Relaxed structures: amorphous Si84Al10B6 oxide

A learned potential made each cell by melting and quenching, and DFT then relaxed it at 0 K.

A cell of the glass, with its volume free (Al4B2O67Si29), relaxed in r2SCAN+rVV10:
102
Lattice="11.3658 0 0 0 11.3658 0 0 0 11.3658" pbc="T T T"
O 9.456 6.956 0.074
O 5.487 7.711 0.161
O 1.821 1.448 0.3
O 6.119 3.279 0.296
O 6.657 9.901 0.274
O 2.611 8.768 0.447
Si 10.211 10.333 0.434
Si 8.973 5.526 0.613
O 3.371 6.118 0.686
Al 0.213 1.334 0.808
O 11.34 9.165 0.791
O 8.814 10.95 1.067
O 6.351 0.877 1.202
O 7.395 5.515 1.186
O 10.852 2.794 1.256
Si 1.353 8.56 1.421
Si 7.225 10.909 1.38
Al 6.481 7.059 1.607
B 2.533 6.188 1.701
Al 6.729 3.839 1.794
O 1.394 6.926 1.803
O 11.05 0.023 1.881
O 9.904 5.163 1.861
O 7.808 7.998 2.191
Si 10.776 3.914 2.385
O 7.944 2.92 2.615
O 0.877 4.446 2.776
O 5.302 6.807 2.837
O 5.437 4.181 2.887
O 1.499 9.212 2.882
O 7.09 10.365 2.909
O 3.017 5.46 2.956
Si 8.076 9.115 3.318
O 9.612 9.691 3.33
Si 4.684 5.462 3.415
Si 10.385 11.122 3.389
O 9.371 0.935 3.82
O 10.217 3.38 3.8
Si 8.858 2.492 3.859
Si 1.776 4.879 4.013
Si 1.289 9.646 4.403
O 0.285 10.94 4.403
O 7.808 8.553 4.795
O 1.414 6.155 4.874
O 2.802 9.885 4.922
O 2.038 3.622 4.978
O 4.421 5.375 5.01
O 8.211 2.861 5.288
O 0.618 8.538 5.386
O 5.841 1.991 5.713
O 4.003 0.562 5.874
O 6.134 6.971 6.028
B 4.564 1.771 6.09
Si 1.077 7.162 6.094
Si 7.482 7.825 6.182
Si 6.992 2.952 6.319
Si 5.333 5.615 6.338
Si 3.443 10.478 6.266
Si 2.224 3.005 6.475
O 6.419 4.443 6.547
O 1.441 1.602 6.644
O 8.67 6.834 6.645
O 3.827 2.792 6.655
O 11.252 6.474 6.917
O 4.659 9.597 6.865
O 2.363 7.4 7.052
O 7.21 8.961 7.3
O 2.231 10.563 7.349
O 1.651 3.961 7.637
O 4.364 5.805 7.612
O 6.378 0.041 7.739
Si 9.836 6.391 7.664
O 7.493 2.387 7.753
Si 5.957 9.848 7.796
Si 1.509 0.536 7.877
O 9.603 4.875 8.225
O 11.353 0.25 8.337
Si 3.216 6.752 8.287
Si 7.349 1.014 8.586
O 8.786 0.274 8.808
O 9.9 7.435 8.894
O 2.384 1.081 9.108
Si 1.703 4.373 9.217
O 2.21 5.88 9.212
Si 10.209 0.826 9.298
O 10.093 2.434 9.329
O 5.629 9.521 9.342
O 3.809 7.728 9.393
Si 10.065 4.039 9.547
O 0.233 4.412 9.89
O 6.775 1.301 10.04
O 7.557 7.901 10.012
O 2.675 3.428 10.087
Si 9.166 7.97 10.213
Si 2.809 1.849 10.479
O 9.574 9.481 10.528
Si 6.336 8.785 10.57
O 9.087 4.432 10.781
O 10.69 0.365 10.854
O 4.317 1.475 10.881
Al 3.684 7.584 11.116
Si 5.856 1.764 11.281

A cell of the glass, with its volume free (Al3B3O67Si29), relaxed in r2SCAN+rVV10:
102
Lattice="11.4163 0 0 0 11.4163 0 0 0 11.4163" pbc="T T T"
Si 0.835 9.187 0.145
Si 7.039 1.3 0.185
O 2.875 1.09 0.337
O 8.747 7.874 0.489
O 4.433 10.271 0.499
O 11.266 3.615 0.587
Si 5.057 5.111 0.744
O 10.726 6.164 0.738
O 1.781 10.231 0.876
O 5.755 1.724 1.075
Si 3.124 11.07 1.062
O 8.322 1.248 1.2
O 11.181 8.661 1.233
Si 10.071 7.504 1.372
O 4.054 6.201 1.469
Al 1.027 3.411 1.793
O 2.564 4.137 1.98
O 5.544 4.136 1.968
Si 5.691 2.61 2.444
O 0.977 1.869 2.541
Si 3.081 5.527 2.587
O 3.301 11.309 2.619
Si 8.476 1.672 2.762
O 9.604 2.826 2.907
O 9.657 7.475 2.962
O 1.709 6.331 3.073
O 7.082 2.333 3.245
O 0.174 4.497 3.157
O 4.519 2.09 3.416
O 8.92 0.439 3.711
B 0.807 5.617 3.782
Si 3.716 0.774 3.888
Si 10.496 3.538 4.011
O 3.907 5.406 3.968
Si 0.917 1.402 4.064
O 0.103 0.021 4.234
Si 9.262 8.119 4.416
O 7.673 8.195 4.649
O 2.394 1.244 4.707
O 9.836 9.59 4.682
Si 10.006 11.186 4.729
O 4.583 11.151 4.759
O 0.016 2.541 4.872
O 9.632 4.536 4.927
O 0.472 5.837 5.08
O 5.345 7.373 5.12
Si 4.394 6.07 5.344
O 9.758 7.135 5.611
Si 10.414 5.69 5.777
Si 6.561 8.152 5.805
O 3.105 6.689 6.129
O 9.833 0.447 6.201
O 5.237 5.003 6.155
O 6.106 9.645 6.229
Si 4.675 10.397 6.167
O 3.521 9.305 6.503
O 1.121 8.316 6.832
Si 2.714 7.988 6.987
O 4.546 0.189 7.237
O 7.106 7.498 7.228
O 10.39 5.217 7.303
Si 9.737 1.146 7.651
O 10.477 2.604 7.849
Al 5.312 4.492 7.771
B 0.229 8.231 7.863
O 10.6 9.108 7.937
O 8.175 1.423 7.975
O 6.127 3.02 8.06
Si 10.097 4.084 8.427
B 7.115 6.783 8.354
O 3.762 4.549 8.47
O 2.963 7.67 8.581
O 6.459 5.63 8.658
Si 4.189 0.122 8.786
O 10.271 0.142 8.79
Si 7.456 2.612 8.778
O 8.462 3.983 8.793
O 0.413 7.324 8.886
O 2.581 0.271 9.191
Si 10.279 10.019 9.244
O 4.932 10.219 9.363
O 7.969 7.051 9.51
Si 1.849 7.117 9.648
O 4.563 1.442 9.705
O 10.801 4.665 9.739
O 8.834 9.552 9.834
Si 3.098 4.369 9.893
O 2.269 2.952 9.986
O 2.084 5.61 10.145
Si 2.978 1.533 10.214
Al 7.541 5.317 10.288
O 7.326 2.312 10.37
O 0.008 9.873 10.356
Si 8.021 8.378 10.571
Si 5.619 10.12 10.831
O 6.477 8.743 10.854
O 1.794 8.026 10.977
O 6.758 11.249 11.02
O 4.205 4.261 11.07
O 8.778 4.718 11.332
Si 10.382 4.759 11.34
O 6.294 5.743 11.393

A cell of the glass, with its volume free (Al3BO64Si29), relaxed in r2SCAN+rVV10:
97
Lattice="11.1639 0 0 0 11.1639 0 0 0 11.1639" pbc="T T T"
Si 1.154 10.567 0.188
O 4.172 6.007 0.268
O 6.212 11.066 0.348
O 8.468 6.202 0.374
O 1.461 0.991 0.54
O 6.385 8.347 0.453
Si 7.992 4.667 0.599
Si 7.7 0.384 0.744
O 6.458 4.423 0.847
O 10.173 8.127 0.953
Si 0.793 2.32 1.158
O 1.589 5.569 1.188
O 8.459 10.237 1.247
O 1.424 9.552 1.413
Al 5.198 5.373 1.5
O 10.465 2 1.716
O 7.839 1.605 1.802
O 8.879 4.06 1.851
Si 6.636 8.019 2.048
Si 9.347 9.111 1.955
O 1.639 3.089 2.22
Si 9.05 2.535 2.313
O 4.087 4.206 2.438
O 5.953 6.632 2.428
Al 2.297 4.683 2.475
O 8.215 8.111 2.581
O 5.965 9.312 2.723
O 10.44 10.002 2.797
Si 0.901 9.761 2.928
O 1.901 10.946 3.424
O 3.739 1.633 3.717
Si 4.469 3.106 3.687
O 6.047 2.96 3.82
O 1.782 5.612 3.81
O 0.913 8.511 3.945
O 8.93 2.434 4.014
O 7.004 0.24 4.083
Si 6.123 10.074 4.124
Si 3.246 0.179 4.288
O 4.561 10.415 4.381
O 10.826 4.302 4.578
Al 7.077 1.843 4.652
O 3.765 3.944 4.871
Si 0.801 5.409 5.029
Si 9.746 3.325 5.232
O 9.606 8.7 5.187
O 6.873 9.051 5.163
Si 0.017 8.283 5.294
O 0.024 6.703 5.584
O 7.923 6.676 5.701
O 1.962 2.352 5.846
O 8.491 4.149 5.808
Si 8.142 8.285 5.793
O 2.701 11.063 5.775
Si 2.797 3.725 6.129
O 10.513 2.296 6.236
O 1.673 4.874 6.292
O 6.877 1.898 6.366
O 0.804 9.12 6.428
Si 7.636 5.345 6.536
O 6.04 5.036 6.623
Si 0.812 1.886 6.878
Si 1.826 10.298 6.866
O 0.832 0.344 7.347
O 3.759 3.695 7.398
O 8.186 8.575 7.367
B 7.062 2.465 7.567
Si 5.162 4.346 7.834
O 2.913 9.667 7.878
O 8.33 2.6 8.105
O 8.151 5.296 8.097
O 1.262 2.733 8.219
O 6.074 3.097 8.329
O 9.48 10.406 8.699
O 10.353 4.095 8.771
Si 8.515 9.097 8.823
Si 8.73 3.98 8.864
O 4.775 5.468 8.934
Si 0.156 2.961 9.34
Si 3.219 9.203 9.394
O 3.213 7.596 9.493
O 7.151 9.588 9.508
O 10.652 1.551 9.553
O 9.244 7.928 9.671
O 2.215 5.263 9.79
Si 9.821 0.235 9.915
Si 3.65 6.092 9.936
O 4.621 9.693 10.001
O 2.055 10.004 10.176
O 8.416 3.862 10.425
O 8.483 0.83 10.573
O 10.919 6.097 10.56
Si 6.064 9.643 10.695
O 0.651 3.475 10.897
Si 1.071 5.258 10.92
O 10.758 10.566 10.939
Si 9.696 7.092 10.971

A cell of the glass, with its volume free (Al4B2O67Si29), relaxed in r2SCAN+rVV10:
102
Lattice="11.311 0 0 0 11.311 0 0 0 11.311" pbc="T T T"
Si 5.245 7.4 0.042
O 11.069 1.199 0.144
O 4.411 10.487 0.302
Si 0.421 11.012 0.371
Si 3.39 0.406 0.544
O 7.427 4.187 0.703
O 3.717 4.032 0.946
O 1.848 5.405 1.069
Si 0.936 6.732 1.226
O 10.718 6.175 1.323
O 7.421 0.25 1.451
B 3.072 5.08 1.533
O 5.156 8.053 1.527
O 0.255 10.447 1.905
O 8.177 6.306 1.996
O 9.817 8.447 2.029
O 3.235 0.624 2.127
Si 7.549 4.835 2.191
Si 9.65 6.858 2.35
O 3.624 5.79 2.576
O 1.263 7.503 2.572
O 6.015 4.874 2.669
O 7.147 9.256 2.736
Si 7.776 10.746 2.814
Si 10.548 9.611 2.878
Si 5.726 8.535 2.972
O 9.349 10.657 3.211
O 8.344 4.009 3.365
Si 4.974 5.786 3.467
Si 3.128 0.696 3.707
O 5.763 7.159 3.807
O 9.839 6.603 3.925
O 4.884 9.543 3.941
O 7.104 0.226 4.046
O 2.152 1.91 4.141
Al 1.332 7.714 4.241
O 4.56 1.154 4.295
O 11.171 8.908 4.294
O 2.672 10.665 4.487
O 6.252 3.182 4.695
O 2.917 8.021 4.721
Si 7.858 3.492 4.824
O 4.591 5.234 4.904
Si 3.622 9.412 4.975
O 8.537 2.072 5.232
Si 5.271 2.1 5.344
O 1.592 4.121 5.308
Al 10.354 7.451 5.323
Si 7.617 0.741 5.478
Si 2.232 2.711 5.531
O 0.681 6.735 5.634
O 3.974 3.031 6.004
O 8.039 4.516 6.076
O 8.472 10.919 6.234
O 6.234 1.193 6.291
Si 4.363 4.763 6.394
Al 1.458 5.353 6.536
O 3.859 9.487 6.592
O 1.867 1.751 6.749
O 10.972 0.31 6.815
O 9.545 7.7 6.772
O 3.15 5.535 7.03
O 5.693 4.647 7.274
Si 9.509 11.298 7.424
Si 7.304 4.695 7.543
Si 1.021 0.689 7.617
O 1.912 10.688 7.849
O 0.936 4.354 7.904
O 8.838 1.253 8.144
Si 3.147 9.677 8.053
O 7.755 6.06 8.238
Al 8.92 7.292 8.274
O 9.622 10.098 8.467
O 7.633 3.479 8.558
O 2.55 8.386 8.865
O 0.616 1.33 9.028
O 4.309 10.309 8.975
Si 8.56 2.377 9.264
Si 1.709 4.402 9.322
O 3.241 3.816 9.508
O 1.739 5.99 9.567
O 9.969 2.998 9.719
O 9.4 7.978 9.772
Si 9.743 9.538 9.985
Si 2.342 7.358 10.117
Si 0 2.251 10.215
O 6.434 11.134 10.189
Si 5.232 10.093 10.27
O 5.815 8.577 10.38
O 0.979 3.499 10.486
O 8.014 1.687 10.617
O 5.603 3.785 10.572
O 11.18 9.939 10.6
Si 4.064 3.336 10.829
O 3.759 7.061 10.839
O 8.739 10.346 10.959
O 3.896 1.734 11.077
Si 7.663 0.218 11.156
B 6.37 4.677 11.268
O 6.11 6.04 11.272
O 1.289 7.748 11.297
O 1.973 11.208 11.306

A cell of the glass, with its volume free (Al3B3O67Si29), relaxed in r2SCAN+rVV10:
102
Lattice="11.5035 0 0 0 11.5035 0 0 0 11.5035" pbc="T T T"
Si 8.947 11.095 0.033
Al 7.615 2.269 0.245
O 10.753 3.652 0.178
Si 6.475 9.284 0.467
O 6.845 7.729 0.684
Si 0.431 2.716 1.03
Si 9.497 4.651 1
O 5.873 5.577 1.007
O 8.347 3.614 1.108
Si 4.607 4.554 1.09
B 6.724 6.56 1.361
O 6.873 1.471 1.583
O 11.146 1.472 1.613
Al 2.555 6.715 1.616
O 9.298 11.121 1.649
O 3.374 5.212 1.8
O 6.115 10.013 1.843
O 4.912 3.169 1.883
O 0.912 3.711 2.189
O 10.248 5.125 2.312
O 3.604 7.914 2.316
Si 10.277 0.492 2.55
O 1.081 6.413 2.532
O 7.567 6.361 2.451
Si 5.766 2.007 2.587
Si 0.283 5.103 2.844
O 4.931 0.673 3.029
Si 5.683 10.746 3.198
O 11.314 11.018 3.302
O 9.613 1.47 3.686
Si 4.289 8.179 3.719
O 6.34 2.631 3.988
Si 7.084 6.597 3.971
O 5.688 7.389 3.964
O 4.665 9.75 3.953
O 7.056 10.961 4.076
O 0.053 4.865 4.452
O 1.879 10.031 4.605
O 6.783 5.199 4.713
O 8.277 7.372 4.748
Si 0.561 10.916 4.705
O 3.253 7.809 4.947
Si 6.836 3.658 5.096
O 0.998 0.913 5.208
Si 9.226 1.938 5.168
O 8.421 3.307 5.354
Si 7.436 10.982 5.644
B 0.649 2.069 5.691
Si 2.525 9.022 5.722
O 10.756 2.574 5.816
O 11.058 10.371 5.837
O 8.486 0.731 5.932
Si 0.167 4.224 5.875
O 1.412 3.165 5.99
O 8.199 9.648 6.104
Si 8.557 8.085 6.171
O 5.989 3.423 6.468
O 6.075 11.078 6.472
O 10.133 8.018 6.581
O 1.251 8.533 6.623
O 3.624 9.8 6.585
Si 11.265 9.144 6.89
O 11.468 5.247 7.058
O 3.951 0.839 7.178
O 7.627 7.319 7.243
Si 4.636 10.905 7.191
B 5.553 4.118 7.549
O 5.804 5.432 7.738
Si 6.6 6.714 8.321
O 11.115 9.763 8.363
Al 3.647 1.855 8.489
O 4.777 3.407 8.49
Si 0.079 5.826 8.605
O 1.958 2.08 8.714
O 4.919 10.363 8.689
O 5.585 7.82 8.833
O 1.259 6.843 8.903
O 10.12 6.437 8.99
O 0.3 4.481 9.486
O 7.501 6.153 9.546
O 3.163 8.517 9.48
Si 4.698 9 9.515
O 11.007 1.983 9.581
O 9.208 4.065 9.577
Si 1.063 1.498 9.886
Si 8.977 5.689 9.87
Si 0.012 10.127 9.895
O 1.035 11.397 9.939
Si 10.649 3.475 9.981
O 4.314 1.631 10.081
Si 1.893 7.76 10.138
Si 5.091 3.027 10.191
O 6.636 2.973 10.498
O 0.765 8.862 10.521
O 10.211 10.472 10.743
O 4.321 4.16 11.032
O 5.183 9.306 11.01
O 8.686 1.094 11.061
O 7.727 10.054 11.298
O 1.393 2.211 11.352
O 2.225 6.92 11.429
O 9.299 5.86 11.452
